Relaxed crystal structures

Mg2C (Fm-3m), relaxed in r2SCANh:
{"group": "Fm-3m", "cell": {"a": 5.41}, "sites": [["Mg", "8c", 0.25, 0.25, 0.25], ["C", "4a", 0, 0, 0]]}

Mg32C15Sb (Im-3m), relaxed in r2SCANh:
{"group": "Im-3m", "cell": {"a": 11.011}, "sites": [["Mg", "16f", 0.14, 0.14, 0.14], ["Mg", "48k", 0.1249, 0.1249, 0.3789], ["C", "6b", 0, 0.5, 0.5], ["C", "24h", 0, 0.2532, 0.2532], ["Sb", "2a", 0, 0, 0]]}

Mg32SnC15 (Im-3m), relaxed in r2SCANh:
{"group": "Im-3m", "cell": {"a": 11.019}, "sites": [["Mg", "16f", 0.1371, 0.1371, 0.1371], ["Mg", "48k", 0.1245, 0.1245, 0.379], ["Sn", "2a", 0, 0, 0], ["C", "6b", 0, 0.5, 0.5], ["C", "24h", 0, 0.2545, 0.2545]]}

Mg32C15Sb (Im-3m), relaxed in HSE06:
{"group": "Im-3m", "cell": {"a": 11.017}, "sites": [["Mg", "16f", 0.14, 0.14, 0.14], ["Mg", "48k", 0.1248, 0.1248, 0.379], ["C", "6b", 0, 0.5, 0.5], ["C", "24h", 0, 0.2532, 0.2532], ["Sb", "2a", 0, 0, 0]]}

Mg32SnC15 (Im-3m), relaxed in HSE06:
{"group": "Im-3m", "cell": {"a": 11.025}, "sites": [["Mg", "16f", 0.1373, 0.1373, 0.1373], ["Mg", "48k", 0.1245, 0.1245, 0.379], ["Sn", "2a", 0, 0, 0], ["C", "6b", 0, 0.5, 0.5], ["C", "24h", 0, 0.2545, 0.2545]]}

Mg32C15As (Im-3m), relaxed in r2SCANh:
{"group": "Im-3m", "cell": {"a": 10.943}, "sites": [["Mg", "16f", 0.1358, 0.1358, 0.1358], ["Mg", "48k", 0.125, 0.125, 0.3776], ["C", "6b", 0, 0.5, 0.5], ["C", "24h", 0, 0.2517, 0.2517], ["As", "2a", 0, 0, 0]]}

Mg32C15P (Im-3m), relaxed in r2SCANh:
{"group": "Im-3m", "cell": {"a": 10.919}, "sites": [["Mg", "16f", 0.1343, 0.1343, 0.1343], ["Mg", "48k", 0.125, 0.125, 0.3772], ["C", "6b", 0, 0.5, 0.5], ["C", "24h", 0, 0.2512, 0.2512], ["P", "2a", 0, 0, 0]]}

Mg32GeC15 (Im-3m), relaxed in r2SCANh:
{"group": "Im-3m", "cell": {"a": 10.955}, "sites": [["Mg", "16f", 0.1333, 0.1333, 0.1333], ["Mg", "48k", 0.1247, 0.1247, 0.3777], ["Ge", "2a", 0, 0, 0], ["C", "6b", 0, 0.5, 0.5], ["C", "24h", 0, 0.2531, 0.2531]]}

Mg32SiC15 (Im-3m), relaxed in r2SCANh:
{"group": "Im-3m", "cell": {"a": 10.953}, "sites": [["Mg", "16f", 0.1331, 0.1331, 0.1331], ["Mg", "48k", 0.1247, 0.1247, 0.3777], ["Si", "2a", 0, 0, 0], ["C", "6b", 0, 0.5, 0.5], ["C", "24h", 0, 0.2531, 0.2531]]}

Mg32BC15 (Im-3m), relaxed in r2SCANh:
{"group": "Im-3m", "cell": {"a": 10.872}, "sites": [["Mg", "16f", 0.1265, 0.1265, 0.1265], ["Mg", "48k", 0.1249, 0.1249, 0.3756], ["B", "2a", 0, 0, 0], ["C", "6b", 0, 0.5, 0.5], ["C", "24h", 0, 0.2516, 0.2516]]}
